Relaxed crystal structures

Y3Pd2 (R-3), relaxed in r2SCAN:
{"group": "R-3", "cell": {"a": 8.774, "c": 16.559}, "sites": [["Y", "3a", 0, 0, 0], ["Y", "6c", 0, 0, 0.2049], ["Y", "18f", 0.0966, 0.4155, 0.0742], ["Pd", "18f", 0.3123, 0.2561, 0.0982]]}

La7Pd3 (P63mc), relaxed in r2SCAN:
{"group": "P6_3mc", "cell": {"a": 10.355, "c": 6.633}, "sites": [["La", "2b", "1/3", "2/3", 0.03], ["La", "6c", 0.1253, 0.8747, 0.2454], ["La", "6c", 0.5366, 0.4634, 0.046], ["Pd", "6c", 0.8118, 0.1882, 0.2901]]}

Ca3Pd2 (R-3), relaxed in r2SCAN:
{"group": "R-3", "cell": {"a": 8.919, "c": 16.889}, "sites": [["Ca", "3a", 0, 0, 0], ["Ca", "6c", 0, 0, 0.2036], ["Ca", "18f", 0.0835, 0.4051, 0.0733], ["Pd", "18f", 0.3122, 0.2551, 0.101]]}

Zr2Pd (I4/mmm), relaxed in r2SCAN:
{"group": "I4/mmm", "cell": {"a": 3.333, "c": 10.811}, "sites": [["Pd", "2a", 0, 0, 0], ["Zr", "4e", 0, 0, 0.3436]]}

Lu2Pd (I4/mmm), relaxed in r2SCAN:
{"group": "I4/mmm", "cell": {"a": 3.426, "c": 12.087}, "sites": [["Pd", "2a", 0, 0, 0], ["Lu", "4e", 0, 0, 0.3622]]}

Lu4Pd3 (I4/mmm), relaxed in r2SCAN:
{"group": "I4/mmm", "cell": {"a": 3.42, "c": 25.761}, "sites": [["Pd", "2a", 0, 0, 0], ["Pd", "4e", 0, 0, 0.1324], ["Lu", "4e", 0, 0, 0.4337], ["Lu", "4e", 0, 0, 0.3026]]}

Sc4Pd3 (I4/mmm), relaxed in r2SCAN:
{"group": "I4/mmm", "cell": {"a": 3.311, "c": 24.088}, "sites": [["Pd", "2a", 0, 0, 0], ["Pd", "4e", 0, 0, 0.1349], ["Sc", "4e", 0, 0, 0.4321], ["Sc", "4e", 0, 0, 0.2973]]}

Lu5Pd4 (I4/mmm), relaxed in r2SCAN:
{"group": "I4/mmm", "cell": {"a": 3.415, "c": 32.708}, "sites": [["Lu", "2a", 0, 0, 0], ["Lu", "4e", 0, 0, 0.1046], ["Lu", "4e", 0, 0, 0.2081], ["Pd", "4e", 0, 0, 0.4478], ["Pd", "4e", 0, 0, 0.3429]]}

Lu4Pd3 (I-43d), relaxed in r2SCAN:
{"group": "I-43d", "cell": {"a": 8.539}, "sites": [["Lu", "16c", 0.0631, 0.0631, 0.0631], ["Pd", "12a", 0.375, 0, 0.25]]}

Lu4Pd3 (P-3), relaxed in r2SCAN:
{"group": "P-3", "cell": {"a": 11.661, "c": 4.003}, "sites": [["Lu", "6g", 0.2312, 0.2338, 0.2497], ["Lu", "6g", 0.5184, 0.1394, 0.2508], ["Pd", "6g", 0.1278, 0.4166, 0.2486], ["Pd", "2d", "1/3", "2/3", 0.249], ["Pd", "1a", 0, 0, 0]]}
